Relaxed surfaces of Te4As5 (P-3m1)

Miller indices refer to the conventional cell with roughly a = 4.1 Å, c = 15.8 Å. A slab's termination, or an adsorbate's site, needn't be the most stable one. Unless it was free, the lattice is the bulk crystal's, which may come from another functional.

A (0001) slab (5 As and 4 Te atoms), relaxed in r2SCAN+rVV10 with the first 3 atoms held:
9
Lattice="4.0901 0 0 -2.045 3.5421 0 0 0 27.8112" pbc="T T F"
As 0 2.361 11.992
Te 2.045 1.181 13.858
As 0 0 15.558
As 0 2.361 7.073
As 2.045 1.181 8.243
Te 0 0 10.482
Te 0 2.361 17.258
As 2.045 1.181 19.134
Te 0 0 20.634

A (0001) slab (10 As and 8 Te atoms), relaxed in r2SCAN+rVV10:
18
Lattice="4.0901 0 0 0 7.0842 0 0 0 29.934" pbc="T T F"
As 0 0.066 7.492
Te 0 2.362 8.717
Te 2.045 5.893 8.765
As 2.045 1.292 10.513
As 0 4.835 10.839
Te 0 0.093 12.175
Te 2.045 3.548 12.226
As 0 2.361 14.378
As 2.045 5.891 14.384
As 0 4.735 15.55
As 2.045 1.181 15.556
Te 0 7.078 17.708
Te 2.045 3.449 17.759
As 2.045 5.791 19.095
As 0 2.25 19.421
Te 2.045 1.18 21.217
Te 0 4.734 21.169
As 2.045 3.476 22.442

A (01-13) slab (20 As and 16 Te atoms), relaxed in r2SCAN+rVV10:
36
Lattice="4.0901 0 0 -2.045 18.9365 0 0 0 23.3692" pbc="T T F"
Te 2.036 15.188 6.655
Te 2.031 10.997 6.899
As 0.002 12.748 7.137
As 0.005 16.914 7.113
Te -0.004 0.436 7.253
As 2.05 2.41 7.435
Te 0.002 4.49 7.585
As 2.04 7.062 7.588
As 0.006 8.633 7.814
Te -0.001 12.985 9.822
Te -0.001 16.992 9.827
As -0.006 0.184 10.005
As 2.048 14.843 10.036
Te 2.048 2.188 10.228
As -0.01 4.616 10.193
Te 2.046 6.502 10.332
As 0.002 8.94 10.261
As 2.049 10.486 10.44
As 2.041 10.438 12.929
Te 2.044 14.422 13.037
As -0.002 11.984 13.108
Te 2.042 18.736 13.142
As 0.01 16.308 13.176
As 2.042 6.081 13.333
As 2.051 1.803 13.364
Te 0.001 3.932 13.543
Te 0.001 7.939 13.547
As -0.006 12.291 15.555
As 2.05 13.862 15.781
Te -0.002 16.434 15.785
As 2.04 18.514 15.934
Te 2.049 1.551 16.117
As -0.002 8.176 16.232
As -0.005 4.011 16.256
Te 2.059 9.927 16.47
Te 2.054 5.736 16.714

A (01-12) slab (40 As and 32 Te atoms), relaxed in r2SCAN+rVV10 with the first 26 atoms held:
72
Lattice="8.1801 0 0 0 17.2006 0 0 0 27.1709" pbc="T T F"
Te 0 7.586 11.476
Te 4.09 7.586 11.476
As 2.045 10.007 11.677
As 6.135 10.007 11.677
As 0 11.57 12.266
As 4.09 11.57 12.266
Te 2.045 13.991 12.468
Te 6.135 13.991 12.468
As 0 15.896 12.902
As 4.09 15.896 12.902
Te 2.045 0.882 13.21
Te 6.135 0.882 13.21
As 0 2.918 13.585
As 4.09 2.918 13.585
Te 2.045 4.953 13.961
Te 6.135 4.953 13.961
As 0 7.14 14.268
As 4.09 7.14 14.268
Te 2.045 9.045 14.703
Te 6.135 9.045 14.703
As 0 11.465 14.905
As 4.09 11.465 14.905
As 2.045 13.029 15.494
As 6.135 13.029 15.494
Te 0 15.45 15.695
Te 4.09 15.45 15.695
As 0 0.339 7.151
Te 1.94 2.03 7.424
Te 6.24 2.03 7.424
As 0 4.025 7.856
As 4.09 4.557 7.891
Te 2.062 6.146 8.264
Te 6.118 6.146 8.264
As 0 8.723 8.713
As 4.09 8.619 8.75
Te 0 12.69 9.067
Te 4.09 12.66 9.067
As 2.032 10.15 9.2
As 6.148 10.15 9.2
As 2.063 14.296 9.74
As 6.117 14.296 9.74
Te 4.09 16.734 9.762
Te 0 16.733 9.902
As 2.099 1.349 10.282
As 6.081 1.349 10.282
Te 4.09 3.555 10.647
Te 0 3.537 10.66
As 2.03 5.64 11.048
As 6.151 5.64 11.048
As 2.061 0.196 16.123
As 6.12 0.196 16.123
Te 0 2.28 16.524
Te 4.09 2.298 16.511
As 1.991 4.487 16.889
As 6.189 4.487 16.889
Te 4.09 6.303 17.268
Te 0 6.302 17.409
As 2.027 8.74 17.431
As 6.153 8.74 17.431
As 2.058 12.885 17.971
As 6.122 12.885 17.971
Te 4.09 10.346 18.104
Te 0 10.376 18.104
As 0 14.417 18.421
As 4.09 14.312 18.458
Te 2.028 16.89 18.907
Te 6.152 16.89 18.907
As 0 1.279 19.28
As 4.09 1.81 19.315
Te 2.15 3.805 19.747
Te 6.03 3.805 19.747
As 4.09 5.496 20.019

A (10-11) slab (20 As and 16 Te atoms), relaxed in r2SCAN+rVV10:
36
Lattice="4.0901 0 0 2.045 16.0692 0 0 0 27.6777" pbc="T T F"
Te 4.09 13.182 6.899
Te 2.045 9.683 7.187
As 2.045 14.368 8.32
As 4.09 5.736 8.436
As 2.045 2.332 8.536
As 4.09 10.854 8.491
As 2.045 6.674 9.696
Te 4.09 3.453 9.899
Te 2.045 0.075 10.031
Te 2.045 12.59 10.35
Te 4.09 8.866 10.826
As 2.045 5.114 11.676
As 4.09 1.13 11.848
As 4.09 13.829 12.057
As 2.045 10.032 12.223
As 4.09 6.14 12.899
Te 2.045 2.372 13.382
Te 2.045 15.011 13.666
Te 4.09 11.662 14.011
Te 2.045 8.232 14.296
As 4.09 4.463 14.778
As 2.045 0.572 15.455
As 2.045 12.844 15.621
As 4.09 9.474 15.829
As 2.045 5.49 16.002
Te 4.09 1.738 16.851
Te 4.09 14.083 17.327
Te 2.045 10.529 17.646
Te 4.09 7.151 17.779
As 2.045 3.93 17.982
As 2.045 8.272 19.142
As 4.09 4.868 19.242
As 2.045 15.819 19.187
As 4.09 12.305 19.357
Te 2.045 0.921 20.49
Te 2.045 13.491 20.778
